Relaxed structures from a DFT study of AlF2I adsorbed on Al/Ni-terminated NiAl(110)

They can include metastable forms and reference structures, such as a clean host or a free molecule. Learned potentials proposed many of the starting structures, and made any amorphous part.

A slab (Al33F2INi32), relaxed in rev-vdW-DF2 with the first 32 atoms held:
68
Lattice="9.9787 0 0 -3.3262 9.408 0 0 0 22.5" pbc="T T F"
Ni 0 0 6
Al 2.495 0 6
Ni 4.989 0 6
Al 7.484 0 6
Al -0.832 2.352 6
Ni 1.663 2.352 6
Al 4.158 2.352 6
Ni 6.652 2.352 6
Ni -1.663 4.704 6
Al 0.832 4.704 6
Ni 3.326 4.704 6
Al 5.821 4.704 6
Al -2.495 7.056 6
Ni 0 7.056 6
Al 2.495 7.056 6
Ni 4.989 7.056 6
Al 0.832 1.176 8.037
Ni 3.326 1.176 8.037
Al 5.821 1.176 8.037
Ni 8.316 1.176 8.037
Ni 0 3.528 8.037
Al 2.495 3.528 8.037
Ni 4.989 3.528 8.037
Al 7.484 3.528 8.037
Al -0.832 5.88 8.037
Ni 1.663 5.88 8.037
Al 4.158 5.88 8.037
Ni 6.653 5.88 8.037
Ni -1.663 8.232 8.037
Al 0.832 8.232 8.037
Ni 3.326 8.232 8.037
Al 5.821 8.232 8.037
Ni 9.974 0.003 10.022
Al 4.147 2.336 10.042
Ni 1.654 2.351 10.025
Al 0.833 4.708 10.043
Ni 3.338 4.696 10.035
Al 5.832 4.719 10.042
Al -2.491 7.067 10.044
Ni 0.003 7.054 10.025
Al 2.491 7.054 10.043
Ni 4.987 7.065 10.026
Al -0.841 9.401 10.044
Ni 4.988 0.01 10.061
Al 7.476 0.003 10.051
Ni 6.639 2.361 10.112
Al 9.142 2.358 10.051
Ni 8.305 4.702 10.061
Ni 8.31 1.18 11.943
Ni 4.941 3.562 11.934
Ni 3.285 1.155 11.951
Ni 0.013 3.545 11.961
Ni 1.662 5.881 11.965
Ni 6.658 5.926 11.951
Ni -1.676 8.242 11.976
Ni 3.315 8.214 11.961
Al 0.811 1.184 12.167
Al 2.491 3.529 12.164
Al -0.825 5.9 12.16
Al 4.156 5.883 12.164
Al 0.815 8.22 12.16
Al 5.806 8.249 12.167
Al 5.805 1.133 12.298
Al 7.52 3.557 12.296
F 5.657 1.448 14.192
Al 5.395 3.242 14.197
F 7.174 3.593 14.192
I 4.222 4.074 16.227

A slab (Al33F2INi32), relaxed in rev-vdW-DF2 with the first 32 atoms held:
68
Lattice="9.9787 0 0 -3.3262 9.408 0 0 0 22.5" pbc="T T F"
Ni 0 0 6
Al 2.495 0 6
Ni 4.989 0 6
Al 7.484 0 6
Al -0.832 2.352 6
Ni 1.663 2.352 6
Al 4.158 2.352 6
Ni 6.652 2.352 6
Ni -1.663 4.704 6
Al 0.832 4.704 6
Ni 3.326 4.704 6
Al 5.821 4.704 6
Al -2.495 7.056 6
Ni 0 7.056 6
Al 2.495 7.056 6
Ni 4.989 7.056 6
Al 0.832 1.176 8.037
Ni 3.326 1.176 8.037
Al 5.821 1.176 8.037
Ni 8.316 1.176 8.037
Ni 0 3.528 8.037
Al 2.495 3.528 8.037
Ni 4.989 3.528 8.037
Al 7.484 3.528 8.037
Al -0.832 5.88 8.037
Ni 1.663 5.88 8.037
Al 4.158 5.88 8.037
Ni 6.653 5.88 8.037
Ni -1.663 8.232 8.037
Al 0.832 8.232 8.037
Ni 3.326 8.232 8.037
Al 5.821 8.232 8.037
Al 7.485 0.003 10.042
Al 9.147 2.349 10.041
Ni 1.662 2.362 10.025
Ni 6.661 2.356 10.018
Ni 3.325 4.706 10.024
Al 5.815 4.697 10.046
Al 7.473 7.042 10.037
Al 2.49 7.059 10.049
Ni 4.986 7.054 10.027
Ni -3.316 9.395 10.032
Al 2.504 0.015 10.057
Al 4.16 2.359 10.051
Ni -1.658 4.719 10.067
Al 0.831 4.705 10.053
Ni -0.024 7.054 10.097
Ni 1.654 9.404 10.07
Ni 3.349 1.216 11.976
Ni 8.317 1.176 11.962
Ni -0.001 3.502 11.959
Ni 4.984 3.537 11.977
Ni 1.666 5.885 11.953
Ni 6.625 5.867 11.952
Ni -1.712 8.234 11.955
Ni 3.336 8.244 11.959
Al 0.832 1.171 12.147
Al 5.842 1.2 12.143
Al 2.488 3.543 12.17
Al 7.474 3.514 12.155
Al 4.149 5.885 12.168
Al 0.835 8.239 12.234
Al 5.813 8.237 12.165
Al -0.817 5.824 12.311
F -1.069 6.05 14.194
Al -1.642 7.769 14.238
I 0.679 8.803 15.082
F -2.791 7.968 15.426

A slab (Al33F2INi32), relaxed in rev-vdW-DF2 with the first 32 atoms held:
68
Lattice="9.9787 0 0 -3.3262 9.408 0 0 0 22.5" pbc="T T F"
Ni 0 0 6
Al 2.495 0 6
Ni 4.989 0 6
Al 7.484 0 6
Al -0.832 2.352 6
Ni 1.663 2.352 6
Al 4.158 2.352 6
Ni 6.652 2.352 6
Ni -1.663 4.704 6
Al 0.832 4.704 6
Ni 3.326 4.704 6
Al 5.821 4.704 6
Al -2.495 7.056 6
Ni 0 7.056 6
Al 2.495 7.056 6
Ni 4.989 7.056 6
Al 0.832 1.176 8.037
Ni 3.326 1.176 8.037
Al 5.821 1.176 8.037
Ni 8.316 1.176 8.037
Ni 0 3.528 8.037
Al 2.495 3.528 8.037
Ni 4.989 3.528 8.037
Al 7.484 3.528 8.037
Al -0.832 5.88 8.037
Ni 1.663 5.88 8.037
Al 4.158 5.88 8.037
Ni 6.653 5.88 8.037
Ni -1.663 8.232 8.037
Al 0.832 8.232 8.037
Ni 3.326 8.232 8.037
Al 5.821 8.232 8.037
Al -0.823 2.347 10.045
Al 0.827 4.71 10.024
Ni -0.006 7.045 10.024
Al -2.49 7.06 10.042
Al 2.484 7.062 10.039
Ni 4.998 7.053 10.039
Al 4.154 9.406 10.025
Ni 6.643 9.401 10.024
Ni 4.976 0.017 10.061
Ni 1.684 2.346 10.053
Al 4.169 2.36 10.088
Ni 6.652 2.389 10.105
Ni 3.343 4.697 10.058
Al 5.817 4.702 10.054
Ni 8.294 4.692 10.076
Al -0.838 9.403 10.072
Ni 8.326 1.132 11.948
Ni 0.034 3.538 11.939
Ni 3.29 1.141 12.015
Ni 1.633 5.888 11.964
Ni 6.624 5.907 11.988
Ni -1.694 8.205 11.988
Ni 3.313 8.246 11.956
Al 5.871 1.141 12.107
Al 0.804 1.162 12.147
Al 2.449 3.572 12.102
Ni 5.034 3.652 12.084
Al 4.1 5.948 12.116
Al 0.811 8.206 12.14
Al -0.846 5.882 12.157
Al 5.809 8.23 12.18
Al 7.605 3.459 12.281
Al 6.115 4.97 14.035
F 7.393 3.721 14.21
I 4.171 2.257 14.281
F 5.566 5.419 15.536

A slab (Al33F2INi32), relaxed in rev-vdW-DF2 with the first 32 atoms held:
68
Lattice="9.9787 0 0 -3.3262 9.408 0 0 0 22.5" pbc="T T F"
Ni 0 0 6
Al 2.495 0 6
Ni 4.989 0 6
Al 7.484 0 6
Al -0.832 2.352 6
Ni 1.663 2.352 6
Al 4.158 2.352 6
Ni 6.652 2.352 6
Ni -1.663 4.704 6
Al 0.832 4.704 6
Ni 3.326 4.704 6
Al 5.821 4.704 6
Al -2.495 7.056 6
Ni 0 7.056 6
Al 2.495 7.056 6
Ni 4.989 7.056 6
Al 0.832 1.176 8.037
Ni 3.326 1.176 8.037
Al 5.821 1.176 8.037
Ni 8.316 1.176 8.037
Ni 0 3.528 8.037
Al 2.495 3.528 8.037
Ni 4.989 3.528 8.037
Al 7.484 3.528 8.037
Al -0.832 5.88 8.037
Ni 1.663 5.88 8.037
Al 4.158 5.88 8.037
Ni 6.653 5.88 8.037
Ni -1.663 8.232 8.037
Al 0.832 8.232 8.037
Ni 3.326 8.232 8.037
Al 5.821 8.232 8.037
Al 2.506 0.015 10.037
Ni 4.992 0.002 10.027
Ni 6.654 2.35 10.024
Al 4.163 2.359 10.046
Al 0.832 4.707 10.041
Ni 3.317 4.7 10.018
Ni 8.316 4.694 10.024
Ni -0.01 7.07 10.033
Al 2.494 7.053 10.042
Al 4.162 9.405 10.05
Ni 0.024 0.003 10.096
Ni 1.657 2.337 10.067
Al -0.831 2.352 10.053
Al 5.818 4.697 10.051
Al 7.474 7.041 10.057
Ni 4.998 7.061 10.07
Ni 3.355 1.189 11.952
Ni 8.314 1.172 11.953
Ni 4.995 3.519 11.977
Ni 0.001 3.554 11.958
Ni 6.63 5.84 11.975
Ni 1.661 5.88 11.962
Ni -1.615 8.232 11.955
Ni 3.316 8.22 11.959
Al -0.833 5.886 12.147
Al 4.136 5.856 12.142
Al 5.831 1.171 12.167
Al 2.505 3.541 12.155
Al 7.491 3.514 12.171
Al 0.839 8.227 12.165
Al 5.818 8.226 12.234
Al 0.818 1.232 12.309
F 1.071 1.006 14.196
Al -1.681 8.696 14.237
I 5.975 7.662 15.081
F -0.534 8.491 15.426

A slab (Al33F2INi32), relaxed in rev-vdW-DF2 with the first 32 atoms held:
68
Lattice="9.9787 0 0 -3.3262 9.408 0 0 0 22.5" pbc="T T F"
Ni 0 0 6
Al 2.495 0 6
Ni 4.989 0 6
Al 7.484 0 6
Al -0.832 2.352 6
Ni 1.663 2.352 6
Al 4.158 2.352 6
Ni 6.652 2.352 6
Ni -1.663 4.704 6
Al 0.832 4.704 6
Ni 3.326 4.704 6
Al 5.821 4.704 6
Al -2.495 7.056 6
Ni 0 7.056 6
Al 2.495 7.056 6
Ni 4.989 7.056 6
Al 0.832 1.176 8.037
Ni 3.326 1.176 8.037
Al 5.821 1.176 8.037
Ni 8.316 1.176 8.037
Ni 0 3.528 8.037
Al 2.495 3.528 8.037
Ni 4.989 3.528 8.037
Al 7.484 3.528 8.037
Al -0.832 5.88 8.037
Ni 1.663 5.88 8.037
Al 4.158 5.88 8.037
Ni 6.653 5.88 8.037
Ni -1.663 8.232 8.037
Al 0.832 8.232 8.037
Ni 3.326 8.232 8.037
Al 5.821 8.232 8.037
Al 0.846 4.724 10.028
Ni 3.339 4.703 10.028
Ni 4.988 7.043 10.032
Ni -0.006 7.068 10.028
Ni 1.651 9.402 10.032
Al 4.136 9.377 10.015
Ni -0.007 0.02 10.052
Al 2.486 0.006 10.054
Ni 1.658 2.346 10.06
Al -0.822 2.365 10.056
Al 4.161 2.353 10.054
Ni 6.673 2.352 10.052
Al 5.83 4.698 10.054
Ni 8.312 4.697 10.06
Al 2.49 7.05 10.051
Al -2.495 7.059 10.054
Ni 8.285 1.133 11.905
Ni 0.043 3.589 11.917
Ni 3.313 1.173 11.976
Ni 5.013 3.533 11.97
Ni 1.666 5.885 11.976
Ni 6.654 5.867 11.976
Ni 3.309 8.207 11.967
Ni -1.667 8.256 11.97
Al 5.814 1.175 12.136
Al 5.822 8.225 12.136
Al 2.52 3.54 12.156
Al -0.829 5.907 12.156
Al 4.163 5.873 12.177
Al 0.823 8.235 12.177
Al 0.831 1.193 12.363
Al 7.5 3.533 12.363
Al 8.549 1.505 14.18
F 0.374 1.49 14.257
F 7.933 3.202 14.256
I 7.62 0.198 16.095

A slab (Al33F2INi32), relaxed in rev-vdW-DF2 with the first 32 atoms held:
68
Lattice="9.9787 0 0 -3.3262 9.408 0 0 0 22.5" pbc="T T F"
Ni 0 0 6
Al 2.495 0 6
Ni 4.989 0 6
Al 7.484 0 6
Al -0.832 2.352 6
Ni 1.663 2.352 6
Al 4.158 2.352 6
Ni 6.652 2.352 6
Ni -1.663 4.704 6
Al 0.832 4.704 6
Ni 3.326 4.704 6
Al 5.821 4.704 6
Al -2.495 7.056 6
Ni 0 7.056 6
Al 2.495 7.056 6
Ni 4.989 7.056 6
Al 0.832 1.176 8.037
Ni 3.326 1.176 8.037
Al 5.821 1.176 8.037
Ni 8.316 1.176 8.037
Ni 0 3.528 8.037
Al 2.495 3.528 8.037
Ni 4.989 3.528 8.037
Al 7.484 3.528 8.037
Al -0.832 5.88 8.037
Ni 1.663 5.88 8.037
Al 4.158 5.88 8.037
Ni 6.653 5.88 8.037
Ni -1.663 8.232 8.037
Al 0.832 8.232 8.037
Ni 3.326 8.232 8.037
Al 5.821 8.232 8.037
Ni 4.996 0.011 10.023
Ni 9.971 0.003 10.038
Al 4.163 2.346 10.024
Al 5.812 4.709 10.045
Al -2.491 7.059 10.025
Ni 4.999 7.063 10.024
Al -0.821 9.402 10.039
Al 4.153 9.404 10.042
Al -0.828 2.354 10.054
Ni 1.646 2.359 10.058
Ni 6.674 2.363 10.076
Al 0.82 4.696 10.089
Ni 3.305 4.71 10.053
Ni 8.317 4.668 10.105
Ni 0.013 7.039 10.062
Al 2.502 7.062 10.071
Ni 4.956 3.518 11.939
Ni 6.643 5.924 11.947
Ni 8.344 1.148 11.987
Ni 3.356 1.168 11.964
Ni 1.703 5.917 12.014
Ni -1.649 8.219 11.956
Ni 3.357 8.259 11.988
Al 0.889 1.109 12.117
Ni -0.044 3.403 12.086
Al 2.541 3.484 12.1
Al -0.882 5.916 12.107
Al 4.186 5.894 12.148
Al 0.853 8.259 12.14
Al 5.835 1.173 12.156
Al 5.833 8.234 12.18
Al 7.363 3.597 12.281
Al 8.851 2.085 14.034
F 7.573 3.333 14.21
I 0.806 4.812 14.278
F -0.575 1.641 15.535

A slab (Al33F2INi32), relaxed in rev-vdW-DF2 with the first 32 atoms held:
68
Lattice="9.9787 0 0 -3.3262 9.408 0 0 0 22.5" pbc="T T F"
Ni 0 0 6
Al 2.495 0 6
Ni 4.989 0 6
Al 7.484 0 6
Al -0.832 2.352 6
Ni 1.663 2.352 6
Al 4.158 2.352 6
Ni 6.652 2.352 6
Ni -1.663 4.704 6
Al 0.832 4.704 6
Ni 3.326 4.704 6
Al 5.821 4.704 6
Al -2.495 7.056 6
Ni 0 7.056 6
Al 2.495 7.056 6
Ni 4.989 7.056 6
Al 0.832 1.176 8.037
Ni 3.326 1.176 8.037
Al 5.821 1.176 8.037
Ni 8.316 1.176 8.037
Ni 0 3.528 8.037
Al 2.495 3.528 8.037
Ni 4.989 3.528 8.037
Al 7.484 3.528 8.037
Al -0.832 5.88 8.037
Ni 1.663 5.88 8.037
Al 4.158 5.88 8.037
Ni 6.653 5.88 8.037
Ni -1.663 8.232 8.037
Al 0.832 8.232 8.037
Ni 3.326 8.232 8.037
Al 5.821 8.232 8.037
Ni 4.992 0.012 10.024
Ni 6.657 2.345 10.038
Al 4.158 2.358 10.024
Al 5.81 4.712 10.039
Ni 4.997 7.066 10.023
Al 7.476 7.059 10.024
Al -0.824 9.403 10.045
Al 4.155 9.403 10.043
Ni 0.003 0.024 10.076
Ni 1.628 2.342 10.104
Al -0.832 2.357 10.054
Ni -1.652 4.691 10.059
Al 0.826 4.692 10.089
Ni 3.305 4.712 10.06
Ni 0.012 7.039 10.053
Al 2.497 7.065 10.071
Ni 3.37 1.183 11.948
Ni -1.662 8.198 11.939
Ni 8.279 1.194 11.988
Ni 4.971 3.537 11.956
Ni 1.687 5.928 12.014
Ni 6.634 5.906 11.963
Ni 3.341 8.271 11.989
Ni -0.103 3.444 12.084
Al 2.544 3.494 12.105
Al 7.4 3.56 12.116
Al -0.89 5.91 12.102
Al 4.175 5.909 12.141
Al 0.834 8.264 12.147
Al 5.818 1.188 12.179
Al 5.813 8.245 12.156
Al 0.936 1.087 12.28
Al 8.996 1.989 14.033
F 0.618 1.198 14.211
I 0.921 4.733 14.278
F 8.392 2.368 15.533

A slab (Al33F2INi32), relaxed in rev-vdW-DF2 with the first 32 atoms held:
68
Lattice="9.9787 0 0 -3.3262 9.408 0 0 0 22.5" pbc="T T F"
Ni 0 0 6
Al 2.495 0 6
Ni 4.989 0 6
Al 7.484 0 6
Al -0.832 2.352 6
Ni 1.663 2.352 6
Al 4.158 2.352 6
Ni 6.652 2.352 6
Ni -1.663 4.704 6
Al 0.832 4.704 6
Ni 3.326 4.704 6
Al 5.821 4.704 6
Al -2.495 7.056 6
Ni 0 7.056 6
Al 2.495 7.056 6
Ni 4.989 7.056 6
Al 0.832 1.176 8.037
Ni 3.326 1.176 8.037
Al 5.821 1.176 8.037
Ni 8.316 1.176 8.037
Ni 0 3.528 8.037
Al 2.495 3.528 8.037
Ni 4.989 3.528 8.037
Al 7.484 3.528 8.037
Al -0.832 5.88 8.037
Ni 1.663 5.88 8.037
Al 4.158 5.88 8.037
Ni 6.653 5.88 8.037
Ni -1.663 8.232 8.037
Al 0.832 8.232 8.037
Ni 3.326 8.232 8.037
Al 5.821 8.232 8.037
Ni 4.984 0.007 10.039
Ni 6.65 2.34 10.024
Al 4.16 2.358 10.042
Al 9.139 2.359 10.045
Al 0.839 4.702 10.023
Ni 3.318 4.695 10.023
Al 2.504 7.048 10.038
Al 4.157 9.403 10.024
Ni 0.034 0.011 10.105
Ni 1.659 2.328 10.076
Al 5.818 4.696 10.071
Ni 8.302 4.722 10.053
Ni 5.009 7.049 10.062
Al -2.491 7.07 10.09
Ni -0.012 7.07 10.058
Al -0.832 9.404 10.054
Ni 8.271 1.171 11.947
Ni -0.001 3.563 11.939
Ni 3.363 1.16 11.986
Ni 4.975 3.489 11.989
Ni 6.631 5.83 12.014
Ni 1.681 5.854 11.964
Ni 3.344 8.223 11.956
Al 7.481 3.497 12.148
Al -0.775 5.852 12.1
Al 4.14 5.851 12.14
Al 0.915 8.2 12.117
Ni -1.559 8.316 12.086
Al 5.771 8.268 12.107
Al 5.824 1.164 12.18
Al 2.502 3.515 12.156
Al 0.726 1.267 12.28
Al 2.651 0.371 14.034
F 1.046 1.157 14.208
I 7.378 7.041 14.278
F 3.256 0 15.534
